Relaxed structures: YOI on TiNBr

In the stack, the two sheets are strained by up to about 3% to share a cell.

The stack (Br14I12N14O12Ti14Y12), relaxed in r2SCAN+rVV10:
78
Lattice="7.805 0 0 3.4805 11.8109 0 0 0 29.1398" pbc="T T F"
Br 3.903 0 6.997
Br 1.055 1.687 6.997
Br 6.013 3.375 6.997
Br 3.165 5.061 6.996
Br 8.121 6.749 6.996
Br 5.273 8.436 6.997
Br 10.231 10.124 6.997
Ti 2.479 0.843 8.99
Ti 7.436 2.531 8.99
Ti 4.588 4.219 8.99
Ti 1.74 5.905 8.989
Ti 6.698 7.592 8.99
Ti 3.85 9.28 8.99
Ti 8.807 10.967 8.989
N 6.381 0.844 9.373
N 3.532 2.532 9.375
N 8.491 4.218 9.375
N 5.643 5.905 9.375
N 2.794 7.593 9.374
N 7.752 9.279 9.375
N 4.905 10.967 9.375
N 3.903 0 10.105
N 1.055 1.687 10.105
N 6.012 3.374 10.105
N 3.164 5.062 10.105
N 8.122 6.749 10.105
N 5.274 8.437 10.105
N 10.231 10.124 10.105
Ti 0 0 10.489
Ti 4.958 1.687 10.489
Ti 2.109 3.375 10.491
Ti 7.066 5.062 10.491
Ti 4.219 6.749 10.489
Ti 9.177 8.436 10.49
Ti 6.328 10.124 10.491
Br 6.383 0.849 12.474
Br 3.534 2.529 12.492
Br 8.486 4.219 12.484
Br 5.642 5.907 12.486
Br 2.8 7.589 12.478
Br 7.754 9.282 12.492
Br 4.901 10.963 12.483
I 6.024 4.103 16.143
I 5.88 8.045 16.142
I 2.265 0.174 16.151
I 6.163 0.164 16.162
I 2.124 4.109 16.151
I 9.78 8.046 16.159
Y 4.142 2.138 18.056
Y 8.045 2.139 18.056
Y 4.001 6.075 18.056
Y 7.904 6.076 18.056
Y 3.861 10.013 18.056
Y 7.764 10.012 18.056
O 0.31 0.17 19.141
O 4.212 0.17 19.142
O 2.191 2.139 19.149
O 6.094 2.139 19.149
O 4.072 4.108 19.141
O 7.974 4.107 19.14
O 2.05 6.075 19.15
O 5.953 6.075 19.149
O 3.931 8.044 19.141
O 7.833 8.044 19.141
O 5.812 10.013 19.149
O 9.715 10.013 19.151
Y 2.261 0.17 20.234
Y 6.164 0.17 20.234
Y 2.121 4.107 20.234
Y 6.023 4.107 20.234
Y 5.882 8.044 20.234
Y 9.785 8.044 20.234
I 4.142 2.139 22.14
I 8.045 2.139 22.14
I 4.002 6.075 22.14
I 7.904 6.075 22.14
I 3.861 10.012 22.14
I 7.763 10.012 22.14
